Relaxed structures: AgAlGeSe4

In AgAlGeSe4, a fraction x of the Se atoms was replaced by S. Every composition used one cell of 7 atoms with 4 of these sites, and the atoms and the lattice relaxed.

AgAlGeSe4 (I-4), relaxed in LDA (VASP):
{"group": "I-4", "cell": {"a": 5.62, "c": 10.432}, "sites": [["Ag", "2a", 0, 0, 0], ["Al", "2d", 0, 0.5, 0.75], ["Ge", "2b", 0, 0, 0.5], ["Se", "8g", 0.2187, 0.2509, 0.3596]]}

AgAlGeSe4 (I-4), relaxed in TM (VASP):
{"group": "I-4", "cell": {"a": 5.794, "c": 10.219}, "sites": [["Ag", "2a", 0, 0, 0], ["Al", "2d", 0, 0.5, 0.75], ["Ge", "2b", 0, 0, 0.5], ["Se", "8g", 0.2211, 0.2399, 0.3594]]}

AgAlGeSe4 (I-4), relaxed in SCAN0 (VASP):
{"group": "I-4", "cell": {"a": 5.825, "c": 10.326}, "sites": [["Ag", "2a", 0, 0, 0], ["Al", "2d", 0, 0.5, 0.75], ["Ge", "2b", 0, 0, 0.5], ["Se", "8g", 0.2255, 0.231, 0.3626]]}

AgAlGeSe4 (I-4), relaxed in WC (SIESTA):
{"group": "I-4", "cell": {"a": 5.751, "c": 10.506}, "sites": [["Ag", "2a", 0, 0, 0], ["Al", "2d", 0, 0.5, 0.75], ["Ge", "2b", 0, 0, 0.5], ["Se", "8g", 0.2191, 0.249, 0.3579]]}

AgAlGeSe3S (P1), relaxed in PBEsol (our DFT code):
7
Lattice="-2.8316 2.8289 5.1743 2.8389 -2.7568 5.1379 2.865 2.7902 -5.1339" pbc="T T T"
Se 1.621 1.413 -1.431
Ag -0.026 0.046 0.049
S 4.175 1.544 1.395
Se 1.503 4.06 1.5
Al 2.882 0.069 2.554
Se 1.282 1.441 3.729
Ge 0.03 0.012 5.164

AgAlGeSe3S (P1), relaxed in HSE06 (VASP):
7
Lattice="-2.9119 2.9136 5.1376 2.9259 -2.8304 5.1002 2.9463 2.8648 -5.0924" pbc="T T T"
Se 1.638 1.546 -1.394
Ag -0.025 0.039 0.044
Ge 2.976 2.88 0.037
S 4.21 1.564 1.362
Se 1.64 4.21 1.472
Al 2.968 0.074 2.536
Se 1.353 1.392 3.731

AgAlGeSe3S (P1), relaxed in WC (SIESTA):
7
Lattice="-2.8675 2.8446 5.1947 2.8499 -2.7727 5.1444 2.8975 2.8027 -5.1546" pbc="T T T"
Se 1.647 1.384 -1.464
Ge 2.92 2.806 0.02
Se 1.496 4.072 1.506
Al 2.905 0.064 2.551
Se 1.273 1.456 3.706
Ag 2.799 -2.705 5.206
S 1.328 -1.23 6.584

AgAlGeSe2S2 (C2), relaxed in PBEsol (our DFT code):
{"group": "C2", "cell": {"a": 7.851, "b": 10.13, "c": 5.523, "beta": 133.35}, "sites": [["Ag", "2a", 0, 0.9901, 0], ["Al", "2b", 0, 0.2549, 0.5], ["Ge", "2a", 0, 0.4989, 0], ["S", "4c", 0.2252, 0.3632, 0.9961], ["Se", "4c", 0.219, 0.6399, 0.4726]]}

AgAlGeSe2S2 (C2), relaxed in LDA (VASP):
{"group": "C2", "cell": {"a": 7.732, "b": 10.095, "c": 5.443, "beta": 133.47}, "sites": [["Ag", "2a", 0, 0.9903, 0], ["Al", "2b", 0, 0.2549, 0.5], ["Ge", "2a", 0, 0.4987, 0], ["S", "4c", 0.2299, 0.3624, 0.0032], ["Se", "4c", 0.2168, 0.6406, 0.4752]]}

AgAlGeSe2S2 (C2), relaxed in TM (VASP):
{"group": "C2", "cell": {"a": 7.98, "b": 9.887, "c": 5.602, "beta": 133.41}, "sites": [["Ag", "2a", 0, 0.9892, 0], ["Al", "2b", 0, 0.2549, 0.5], ["Ge", "2a", 0, 0.4995, 0], ["S", "4c", 0.2191, 0.362, 0.9916], ["Se", "4c", 0.2193, 0.6412, 0.4672]]}

AgAlGeSe2S2 (C2), relaxed in SCAN0 (VASP):
{"group": "C2", "cell": {"a": 8.019, "b": 9.984, "c": 5.632, "beta": 133.44}, "sites": [["Ag", "2a", 0, 0.9909, 0], ["Al", "2b", 0, 0.2551, 0.5], ["Ge", "2a", 0, 0.498, 0], ["S", "4c", 0.212, 0.3651, 0.9801], ["Se", "4c", 0.223, 0.6379, 0.461]]}

AgAlGeSe2S2 (C2), relaxed in HSE06 (VASP):
{"group": "C2", "cell": {"a": 8.079, "b": 10.068, "c": 5.674, "beta": 133.33}, "sites": [["Ag", "2a", 0, 0.9907, 0], ["Al", "2b", 0, 0.2552, 0.5], ["Ge", "2a", 0, 0.4982, 0], ["S", "4c", 0.2104, 0.3656, 0.977], ["Se", "4c", 0.2242, 0.6373, 0.4613]]}

AgAlGeSe2S2 (C2), relaxed in WC (SIESTA):
{"group": "C2", "cell": {"a": 7.898, "b": 10.147, "c": 5.544, "beta": 133.27}, "sites": [["Ag", "2a", 0, 0.9884, 0], ["Al", "2b", 0, 0.2554, 0.5], ["Ge", "2a", 0, 0.499, 0], ["S", "4c", 0.2283, 0.3609, 0.0021], ["Se", "4c", 0.2169, 0.6427, 0.4749]]}

AgAlGeSeS3 (P1), relaxed in PBEsol (our DFT code):
7
Lattice="-2.8269 2.7427 5.0376 2.7472 -2.7229 4.9819 2.8619 2.758 -5.0264" pbc="T T T"
S 1.537 1.457 -1.34
Ag 0.041 0.013 0.049
Ge 2.806 2.748 -0.013
S 4.096 1.501 1.331
S 1.548 3.992 1.373
Al 2.815 0 2.461
Se 1.189 1.393 3.564

AgAlGeSeS3 (P1), relaxed in HSE06 (VASP):
7
Lattice="-2.9181 2.8244 4.9966 2.8236 -2.8032 4.9337 2.95 2.8351 -4.985" pbc="T T T"
S 1.56 1.584 -1.308
Ag 0.036 0.019 0.049
Ge 2.883 2.826 -0.013
S 4.125 1.52 1.294
Al 2.896 -0.003 2.433
Se 1.252 1.336 3.554
S -1.275 1.298 6.319

AgAlGeSeS3 (P1), relaxed in WC (SIESTA):
7
Lattice="-2.8394 2.7392 5.0352 2.7601 -2.7431 4.9933 2.8753 2.7792 -5.0375" pbc="T T T"
S 1.569 1.431 -1.389
Ge 2.812 2.75 -0.019
Ag 0.057 0.039 0.056
S 1.522 3.985 1.389
Al 2.827 -0.012 2.461
Se 1.184 1.409 3.55
S 1.254 -1.258 6.397

AgAlGeS4 (I-4), relaxed in r2SCAN (our DFT code):
{"group": "I-4", "cell": {"a": 5.634, "c": 9.781}, "sites": [["Ag", "2a", 0, 0, 0], ["Al", "2d", 0, 0.5, 0.75], ["Ge", "2b", 0, 0, 0.5], ["S", "8g", 0.221, 0.7702, 0.6352]]}

AgAlGeS4 (I-4), relaxed in PBEsol (our DFT code):
{"group": "I-4", "cell": {"a": 5.498, "c": 9.869}, "sites": [["Ag", "2a", 0, 0, 0], ["Al", "2d", 0, 0.5, 0.75], ["Ge", "2b", 0, 0, 0.5], ["S", "8g", 0.2261, 0.233, 0.3632]]}

AgAlGeS4 (I-4), relaxed in LDA (VASP):
{"group": "I-4", "cell": {"a": 5.402, "c": 9.844}, "sites": [["Ag", "2a", 0, 0, 0], ["Al", "2d", 0, 0.5, 0.75], ["Ge", "2b", 0, 0, 0.5], ["S", "8g", 0.2232, 0.2382, 0.3622]]}

AgAlGeS4 (I-4), relaxed in TM (VASP):
{"group": "I-4", "cell": {"a": 5.569, "c": 9.64}, "sites": [["Ag", "2a", 0, 0, 0], ["Al", "2d", 0, 0.5, 0.75], ["Ge", "2b", 0, 0, 0.5], ["S", "8g", 0.2243, 0.2279, 0.3614]]}

AgAlGeS4 (I-4), relaxed in HSE06 (VASP):
{"group": "I-4", "cell": {"a": 5.657, "c": 9.777}, "sites": [["Ag", "2a", 0, 0, 0], ["Al", "2d", 0, 0.5, 0.75], ["Ge", "2b", 0, 0, 0.5], ["S", "8g", 0.2176, 0.7696, 0.6346]]}

AgAlGeS4 (I-4), relaxed in WC (SIESTA):
{"group": "I-4", "cell": {"a": 5.509, "c": 9.877}, "sites": [["Ag", "2a", 0, 0, 0], ["Al", "2d", 0, 0.5, 0.75], ["Ge", "2b", 0, 0, 0.5], ["S", "8g", 0.2223, 0.2382, 0.3601]]}
